Relaxed surfaces of YCo2Si2 (I4/mmm)

Miller indices refer to the conventional cell with roughly a = 3.9 Å, c = 9.7 Å. A slab's termination, or an adsorbate's site, needn't be the most stable one. Unless it was free, the lattice is the bulk crystal's, which may come from another functional.

A (001) slab (6 Co, 6 Si and 3 Y atoms), relaxed in r2SCAN with the first 5 atoms held:
15
Lattice="3.8506 0 0 0 3.8506 0 0 0 28.6398" pbc="T T F"
Si 1.925 1.925 12.517
Co 1.925 0 13.689
Co 0 1.925 13.689
Si 0 0 14.861
Y 1.925 1.925 16.123
Si 0 0 7.785
Co 1.925 0 8.858
Co 0 1.925 8.858
Si 1.925 1.925 9.986
Y 0 0 11.274
Si 0 0 17.353
Co 1.925 0 18.556
Co 0 1.925 18.556
Si 1.925 1.925 19.77
Y 0 0 20.745

A (001) slab (12 Co, 12 Si and 6 Y atoms), relaxed in r2SCAN:
30
Lattice="3.8506 0 0 0 7.7012 0 0 0 29.9014" pbc="T T F"
Y 0 0 7.983
Si 1.925 1.975 8.895
Si 1.925 5.73 8.902
Co 1.925 0.003 10.103
Co 0 1.935 10.085
Co 1.925 3.85 10.116
Co 0 5.769 10.091
Si 0 0.005 11.256
Si 0 3.849 11.256
Y 1.925 1.919 12.543
Y 1.925 5.785 12.533
Si 0 -0.001 13.774
Si 0 3.852 13.775
Co 1.925 3.852 14.949
Co 0 5.778 14.948
Co 0 1.924 14.952
Co 1.925 7.699 14.953
Si 1.925 1.924 16.127
Si 1.925 5.776 16.128
Y 0 3.857 17.359
Y 0 7.692 17.368
Si 1.925 1.927 18.645
Si 1.925 5.771 18.645
Co 1.925 0.007 19.811
Co 0 1.926 19.786
Co 1.925 3.841 19.816
Co 0 5.773 19.799
Si 0 0.046 20.999
Si 0 3.801 21.006
Y 1.925 5.776 21.919

A (103) slab (12 Co, 12 Si and 6 Y atoms), relaxed in r2SCAN:
30
Lattice="3.8506 0 0 -1.9253 7.5531 0 0 0 28.947" pbc="T T F"
Co 1.925 1.587 7.917
Si 0 6.927 8.011
Y 1.925 4.722 8.331
Si 0 2.394 8.511
Co 0 0.115 8.9
Co 0 6.189 10.162
Si 0 3.966 10.473
Y 1.925 1.692 10.741
Si 1.925 6.945 11.023
Co 1.925 4.715 11.375
Co 0 3.241 12.617
Si 0 1.015 12.957
Y 0 6.276 13.232
Si 1.925 3.991 13.508
Co 1.925 1.765 13.859
Co 0 0.282 15.088
Si 1.925 5.61 15.439
Y 0 3.325 15.714
Si 1.925 1.033 15.99
Co 0 6.36 16.33
Co 1.925 4.886 17.572
Si 1.925 2.655 17.924
Y 0 0.356 18.206
Si 0 5.634 18.474
Co 0 3.412 18.785
Co 1.925 1.933 20.047
Si 0 7.206 20.436
Y 1.925 4.879 20.616
Si 0 2.674 20.936
Co 0 0.46 21.03

A (105) slab (24 Co, 24 Si and 12 Y atoms), relaxed in r2SCAN:
60
Lattice="3.8506 0 0 0 21.5738 0 0 0 25.7245" pbc="T T F"
Y 0 0.167 7.882
Si 1.925 2.313 7.911
Si 0 13.07 8.084
Co 1.925 4.489 8.337
Co 0 15.237 8.295
Co 0 2.822 8.957
Co 1.925 13.595 9.02
Si 0 5.14 9.095
Si 1.925 15.896 9.069
Y 1.925 7.421 9.482
Y 0 18.162 9.47
Si 1.925 20.382 9.574
Si 0 9.652 9.666
Co 1.925 1.077 9.841
Co 0 11.862 9.899
Co 1.925 10.151 10.717
Co 0 20.94 10.684
Si 0 1.619 10.864
Si 1.925 12.388 10.893
Y 1.925 3.925 11.09
Y 0 14.725 11.117
Si 0 6.203 11.377
Si 1.925 16.994 11.371
Co 1.925 19.24 11.55
Co 0 8.44 11.588
Co 1.925 6.723 12.421
Co 0 17.511 12.42
Si 1.925 8.967 12.619
Si 0 19.761 12.607
Y 1.925 0.464 12.814
Y 0 11.279 12.91
Si 0 2.776 13.106
Si 1.925 13.556 13.118
Co 0 5.02 13.304
Co 1.925 15.806 13.305
Co 1.925 3.303 14.137
Co 0 14.077 14.175
Si 1.925 5.54 14.348
Si 0 16.323 14.353
Y 0 7.818 14.634
Y 1.925 18.592 14.607
Si 0 20.928 14.832
Si 1.925 10.124 14.861
Co 0 1.591 15.007
Co 1.925 12.377 15.04
Co 1.925 21.455 15.825
Co 0 10.666 15.883
Si 1.925 2.091 16.059
Y 0 4.321 16.243
Si 0 12.935 16.15
Y 1.925 15.155 16.254
Si 1.925 6.603 16.63
Si 0 17.421 16.656
Co 0 19.722 16.705
Co 1.925 8.921 16.767
Co 0 7.254 17.387
Co 1.925 18.079 17.429
Si 1.925 20.247 17.64
Si 0 9.43 17.813
Y 1.925 11.575 17.842

A (104) slab (20 Co, 20 Si and 10 Y atoms), relaxed in r2SCAN with the first 15 atoms held:
50
Lattice="3.8506 0 0 0 18.2205 0 0 0 25.5858" pbc="T T F"
Si 1.925 6.154 11.726
Co 1.925 3.9 11.764
Y 0 8.456 11.764
Si 1.925 10.757 11.802
Co 1.925 13.011 11.764
Si 0 0.019 12.831
Co 0 2.273 12.793
Co 0 11.383 12.793
Si 0 13.637 12.755
Y 1.925 15.938 12.793
Co 1.925 0.645 13.822
Si 1.925 2.899 13.784
Y 0 5.201 13.822
Co 1.925 9.756 13.822
Si 1.925 7.502 13.859
Si 1.925 17.295 7.709
Co 1.925 1.28 7.92
Y 0 15.16 7.878
Si 0 1.999 8.611
Co 0 17.901 8.703
Y 1.925 4.308 8.764
Si 0 6.538 8.753
Co 0 8.738 8.938
Si 1.925 9.455 9.632
Co 1.925 7.149 9.726
Si 1.925 13.969 9.693
Co 1.925 16.251 9.749
Y 0 11.754 9.797
Y 1.925 0.981 10.718
Co 0 14.626 10.741
Si 0 16.882 10.717
Si 0 3.277 10.772
Co 0 5.52 10.774
Co 0 8.135 14.814
Si 0 10.381 14.819
Co 0 17.245 14.847
Y 1.925 12.657 14.855
Si 0 14.999 14.885
Y 0 1.865 15.793
Co 1.925 15.611 15.829
Si 1.925 17.839 15.847
Si 1.925 4.184 15.942
Co 1.925 6.493 15.857
Co 0 4.896 16.642
Si 0 7.1 16.829
Y 1.925 9.342 16.819
Co 0 13.952 16.852
Si 0 11.655 16.994
Co 1.925 12.369 17.711
Si 1.925 14.551 17.739
